Relaxed structures from a DFT study of the reaction Cl* + H* → HCl(g) (recombinative desorption) with one atom from each of two neighbouring top atoms that aren't dimerised (GeH-Cl and GeH-H) on otherwise H-covered Si(001)-2×1, with its top three layers of Ge

They can include metastable forms and reference structures, such as a clean host or a free molecule. Learned potentials proposed many of the starting structures, and made any amorphous part.

A slab (Ge48H48Si64), relaxed in r2SCAN+rVV10 with the first 64 atoms held:
160
Lattice="15.3748 0 0 0 15.3748 0 0 0 25" pbc="T T F"
H 1.922 0.789 6
H 5.766 0.789 6
H 9.609 0.789 6
H 13.453 0.789 6
H 1.922 3.055 6
H 5.766 3.055 6
H 9.609 3.055 6
H 13.453 3.055 6
H 1.922 4.633 6
H 5.766 4.633 6
H 9.609 4.633 6
H 13.453 4.633 6
H 1.922 6.899 6
H 5.766 6.899 6
H 9.609 6.899 6
H 13.453 6.899 6
H 1.922 8.476 6
H 5.766 8.476 6
H 9.609 8.476 6
H 13.453 8.476 6
H 1.922 10.742 6
H 5.766 10.742 6
H 9.609 10.742 6
H 13.453 10.742 6
H 1.922 12.32 6
H 5.766 12.32 6
H 9.609 12.32 6
H 13.453 12.32 6
H 1.922 14.586 6
H 5.766 14.586 6
H 9.609 14.586 6
H 13.453 14.586 6
Si 1.922 1.922 6.968
Si 5.766 1.922 6.968
Si 9.609 1.922 6.968
Si 13.453 1.922 6.968
Si 1.922 5.766 6.968
Si 5.766 5.766 6.968
Si 9.609 5.766 6.968
Si 13.453 5.766 6.968
Si 1.922 9.609 6.968
Si 5.766 9.609 6.968
Si 9.609 9.609 6.968
Si 13.453 9.609 6.968
Si 1.922 13.453 6.968
Si 5.766 13.453 6.968
Si 9.609 13.453 6.968
Si 13.453 13.453 6.968
Si 0 1.922 8.327
Si 3.844 1.922 8.327
Si 7.687 1.922 8.327
Si 11.531 1.922 8.327
Si 0 5.766 8.327
Si 3.844 5.766 8.327
Si 7.687 5.766 8.327
Si 11.531 5.766 8.327
Si 0 9.609 8.327
Si 3.844 9.609 8.327
Si 7.687 9.609 8.327
Si 11.531 9.609 8.327
Si 0 13.453 8.327
Si 3.844 13.453 8.327
Si 7.687 13.453 8.327
Si 11.531 13.453 8.327
Si 3.868 0 9.685
Si 7.663 0 9.685
Si 11.555 0 9.685
Si 15.351 0 9.685
Si 3.868 3.844 9.685
Si 7.663 3.844 9.685
Si 11.555 3.844 9.685
Si 15.351 3.844 9.685
Si 3.868 7.687 9.685
Si 7.663 7.687 9.685
Si 11.555 7.687 9.685
Si 15.351 7.688 9.685
Si 3.868 11.531 9.685
Si 7.663 11.531 9.685
Si 11.555 11.531 9.685
Si 15.351 11.531 9.685
Si 1.922 0 10.972
Si 9.609 0 10.971
Si 1.922 3.844 10.972
Si 9.609 3.844 10.971
Si 1.922 7.687 10.971
Si 9.609 7.687 10.972
Si 1.922 11.531 10.972
Si 9.609 11.53 10.972
Si 5.766 0 11.104
Si 13.453 0 11.103
Si 5.766 3.844 11.103
Si 13.453 3.844 11.103
Si 5.766 7.687 11.103
Si 13.453 7.688 11.103
Si 5.766 11.531 11.103
Si 13.453 11.531 11.103
Ge 1.922 1.922 12.33
Ge 9.609 1.922 12.331
Ge 1.922 5.766 12.331
Ge 9.609 5.766 12.33
Ge 1.922 9.609 12.33
Ge 9.609 9.609 12.332
Ge 1.922 13.453 12.332
Ge 9.61 13.453 12.33
Ge 5.765 1.922 12.542
Ge 13.453 1.922 12.542
Ge 5.766 5.765 12.542
Ge 13.453 5.766 12.542
Ge 5.765 9.609 12.542
Ge 13.453 9.609 12.542
Ge 5.766 13.453 12.542
Ge 13.453 13.453 12.542
Ge 0.087 1.922 13.901
Ge 3.756 1.922 13.902
Ge 7.774 1.922 13.902
Ge 11.444 1.922 13.901
Ge 0.087 5.765 13.901
Ge 3.757 5.766 13.902
Ge 7.775 5.766 13.902
Ge 11.444 5.766 13.901
Ge 0.087 9.609 13.901
Ge 3.756 9.609 13.901
Ge 7.774 9.609 13.903
Ge 11.444 9.609 13.902
Ge 0.087 13.453 13.903
Ge 3.757 13.453 13.902
Ge 7.775 13.453 13.9
Ge 11.444 13.453 13.902
Ge 0.684 0.001 15.22
Ge 3.161 0.001 15.22
Ge 8.371 -0.001 15.218
Ge 10.847 0 15.218
Ge 0.682 3.844 15.219
Ge 3.159 3.844 15.219
Ge 8.372 3.844 15.22
Ge 10.849 3.844 15.218
Ge 0.684 7.687 15.219
Ge 3.16 7.688 15.219
Ge 8.371 7.687 15.22
Ge 10.848 7.687 15.22
Ge 0.684 11.531 15.219
Ge 3.161 11.531 15.219
Ge 8.371 11.532 15.218
Ge 10.847 11.531 15.219
H 0.092 0.001 16.637
H 3.753 0.002 16.637
H 11.437 0.001 16.636
H 0.09 3.843 16.635
H 3.75 3.844 16.636
H 7.782 3.845 16.637
H 11.441 3.844 16.635
H 0.093 7.687 16.636
H 3.752 7.69 16.636
H 7.78 7.685 16.638
H 11.439 7.686 16.638
H 0.093 11.53 16.636
H 3.752 11.53 16.636
H 7.78 11.534 16.636
H 11.437 11.532 16.636
H 7.779 15.373 16.635
